Relaxed structures: SrRhO6I

Films of SrRhO6I with (11-20) faces were cut to different thicknesses. Each has the bulk's composition, and bare surfaces. Indices refer to the conventional cell of the ordered crystal (P312). The in-plane lattice was held at the bulk's, and all atoms relaxed.

SrRhO6I (P312), relaxed in r2SCAN+rVV10:
{"group": "P312", "cell": {"a": 5.198, "c": 5.335}, "sites": [["I", "1f", "2/3", "1/3", 0.5], ["O", "6l", 0.3773, 0.0167, 0.7008], ["Rh", "1d", "1/3", "2/3", 0.5], ["Sr", "1a", 0, 0, 0]]}

The (11-20) surface of SrRhO6I (P312), 5.2 Å film, relaxed in HSE06:
18
Lattice="5.394 0 0 0 8.9763 0 0 0 17.5975" pbc="T T F"
O 3.848 2.621 6.713
O 4.299 6.192 6.768
I 3.1 7.488 7.106
O 4.307 8.935 7.2
O 1.817 0.318 7.668
Rh 3.167 1.504 7.883
Sr 5.168 4.288 8.037
O 1.491 6.131 8.078
O 2.005 2.917 8.614
O 3.389 7.405 8.983
O 3.903 1.643 9.519
Sr 0.226 8.776 9.56
Rh 2.227 5.992 9.715
O 3.577 4.806 9.93
O 1.087 4.447 10.398
I 2.294 3 10.492
O 1.095 1.704 10.829
O 1.546 7.109 10.885

The (11-20) surface of SrRhO6I (P312), 5.2 Å film, relaxed in PBEsol:
18
Lattice="5.3432 0 0 0 9.029 0 0 0 17.5975" pbc="T T F"
O 3.88 2.643 6.753
O 4.332 6.23 6.765
I 3.094 7.533 7.075
O 4.323 9.01 7.242
O 1.811 0.303 7.646
Rh 3.15 1.511 7.908
O 1.505 6.162 8.022
Sr 5.124 4.315 8.055
O 1.965 2.923 8.587
O 3.378 7.438 9.01
Sr 0.22 8.829 9.542
O 3.838 1.647 9.576
Rh 2.193 6.026 9.69
O 3.532 4.818 9.952
O 1.02 4.495 10.356
I 2.249 3.018 10.523
O 1.011 1.715 10.833
O 1.463 7.158 10.844

The (11-20) surface of SrRhO6I (P312), 5.2 Å film, relaxed in r2SCAN:
18
Lattice="5.3825 0 0 0 9.0204 0 0 0 17.5975" pbc="T T F"
O 3.909 2.617 6.664
O 4.248 6.186 6.841
I 3.055 7.519 7.105
O 4.309 8.95 7.191
O 1.801 0.364 7.63
Rh 3.193 1.521 7.855
Sr 5.15 4.268 8.078
O 1.421 6.183 8.105
O 2.069 2.984 8.575
O 3.314 7.494 9.023
O 3.961 1.673 9.493
Sr 0.232 8.778 9.52
Rh 2.19 6.031 9.743
O 3.581 4.874 9.967
O 1.073 4.439 10.406
I 2.328 3.009 10.493
O 1.135 1.676 10.756
O 1.474 7.127 10.934

The (11-20) surface of SrRhO6I (P312), 5.2 Å film, relaxed in r2SCAN+rVV10:
18
Lattice="5.335 0 0 0 9.004 0 0 0 17.5975" pbc="T T F"
O 3.909 2.589 6.622
O 4.153 6.148 6.893
I 2.982 7.505 7.124
O 4.266 8.908 7.184
O 1.767 0.399 7.617
Rh 3.186 1.522 7.832
Sr 5.098 4.235 8.09
O 1.353 6.192 8.14
O 2.107 3.021 8.551
O 3.228 7.523 9.047
O 3.982 1.69 9.458
Sr 0.237 8.737 9.507
Rh 2.149 6.024 9.766
O 3.568 4.901 9.981
O 1.069 4.406 10.414
I 2.353 3.003 10.474
O 1.182 1.646 10.705
O 1.426 7.091 10.976

The (11-20) surface of SrRhO6I (P312), 10.4 Å film, relaxed in HSE06:
36
Lattice="5.394 0 0 0 8.9763 0 0 0 22.8103" pbc="T T F"
O 2.7 2.452 6.356
O 4.222 6.222 6.706
O 3.954 0.011 7.11
I 2.898 7.338 7.243
Rh 2.769 1.425 7.742
Sr 0.045 4.45 7.651
O 1.586 0.096 7.985
O 1.702 6.076 8.283
O 1.586 2.819 8.707
O 3.599 7.407 9.047
O 3.853 1.881 9.21
O 3.675 4.45 9.418
Sr 0.005 8.941 9.863
Rh 2.615 6.031 10.043
I 2.653 3.087 10.221
O 1.572 4.453 10.865
O 1.722 1.699 11.043
O 1.6 7.46 11.095
O 3.794 2.972 11.715
O 3.672 6.187 11.767
O 3.822 8.942 11.945
I 2.741 7.575 12.589
Rh 2.779 1.543 12.767
Sr 5.389 4.453 12.948
O 1.719 8.939 13.392
O 1.541 6.369 13.6
O 1.795 2.919 13.763
O 3.808 7.307 14.103
O 3.692 1.588 14.527
O 3.808 4.584 14.825
Rh 2.625 5.913 15.068
Sr 5.349 8.938 15.159
I 2.496 2.85 15.567
O 1.44 4.499 15.701
O 1.172 1.734 16.104
O 2.694 6.94 16.454

The (11-20) surface of SrRhO6I (P312), 10.4 Å film, relaxed in PBEsol:
36
Lattice="5.3432 0 0 0 9.029 0 0 0 22.8103" pbc="T T F"
O 2.359 2.487 6.326
O 4.23 6.285 6.66
O 3.843 0.057 7
I 2.839 7.372 7.175
Sr 0.041 4.449 7.618
Rh 2.632 1.426 7.688
O 1.527 0.017 7.99
O 1.67 6.075 8.265
O 1.441 2.752 8.739
O 3.826 1.895 9.048
O 3.568 7.467 9.028
O 3.632 4.526 9.357
Sr 5.325 0.008 9.881
Rh 2.59 6.08 10.006
I 2.606 3.102 10.223
O 1.529 4.554 10.843
O 1.564 7.474 10.993
O 1.673 1.688 11.138
O 3.67 6.203 11.672
O 3.779 2.96 11.818
O 3.814 0.04 11.968
I 2.737 7.616 12.587
Rh 2.753 1.565 12.805
Sr 0.018 4.523 12.929
O 1.711 0.011 13.454
O 1.775 2.953 13.782
O 1.517 6.41 13.762
O 3.903 7.267 14.071
O 3.673 1.561 14.545
O 3.817 4.531 14.821
Rh 2.711 5.941 15.122
Sr 5.302 8.963 15.192
I 2.504 2.858 15.635
O 1.5 4.572 15.81
O 1.113 1.771 16.15
O 2.984 7.002 16.484

The (11-20) surface of SrRhO6I (P312), 10.4 Å film, relaxed in r2SCAN:
36
Lattice="5.3825 0 0 0 9.0204 0 0 0 22.8103" pbc="T T F"
O 2.707 2.518 6.348
O 4.239 6.258 6.695
O 3.967 0.016 7.086
I 2.886 7.369 7.206
Sr 0.027 4.429 7.625
Rh 2.772 1.436 7.718
O 1.581 0.09 7.947
O 1.675 6.101 8.262
O 1.548 2.805 8.707
O 3.585 7.451 9.042
O 3.865 1.886 9.185
O 3.657 4.482 9.393
Sr 0.01 8.986 9.843
Rh 2.598 6.064 10.026
I 2.63 3.102 10.226
O 1.542 4.49 10.864
O 1.705 1.693 11.073
O 1.588 7.497 11.066
O 3.794 2.987 11.744
O 3.677 6.203 11.738
O 3.841 9 11.946
I 2.752 7.612 12.584
Rh 2.784 1.554 12.784
Sr 5.372 4.476 12.968
O 1.725 8.993 13.417
O 1.518 6.396 13.625
O 1.798 2.941 13.768
O 3.835 7.315 14.103
O 3.708 1.591 14.548
O 3.802 4.6 14.863
Rh 2.61 5.947 15.092
Sr 5.355 8.939 15.186
I 2.496 2.858 15.605
O 1.416 4.526 15.724
O 1.143 1.748 16.116
O 2.675 7.028 16.462

The (11-20) surface of SrRhO6I (P312), 10.4 Å film, relaxed in r2SCAN+rVV10:
36
Lattice="5.335 0 0 0 9.004 0 0 0 22.8103" pbc="T T F"
O 2.744 2.55 6.376
O 4.201 6.244 6.704
O 3.948 0.013 7.096
I 2.849 7.357 7.21
Sr 0.007 4.392 7.607
Rh 2.763 1.439 7.729
O 1.556 0.104 7.929
O 1.636 6.091 8.267
O 1.526 2.795 8.713
O 3.54 7.444 9.048
O 3.841 1.877 9.204
O 3.626 4.473 9.394
Sr 0.015 8.962 9.838
Rh 2.565 6.051 10.027
I 2.602 3.096 10.234
O 1.514 4.481 10.872
O 1.682 1.684 11.079
O 1.562 7.482 11.068
O 3.773 2.98 11.743
O 3.653 6.186 11.732
O 3.821 8.983 11.938
I 2.733 7.598 12.576
Rh 2.77 1.549 12.783
Sr 5.32 4.46 12.972
O 1.709 8.975 13.416
O 1.494 6.379 13.606
O 1.795 2.942 13.762
O 3.809 7.297 14.097
O 3.699 1.589 14.543
O 3.779 4.606 14.881
Rh 2.572 5.942 15.082
Sr 5.328 8.894 15.203
I 2.486 2.855 15.601
O 1.387 4.515 15.714
O 1.134 1.742 16.106
O 2.591 7.052 16.434
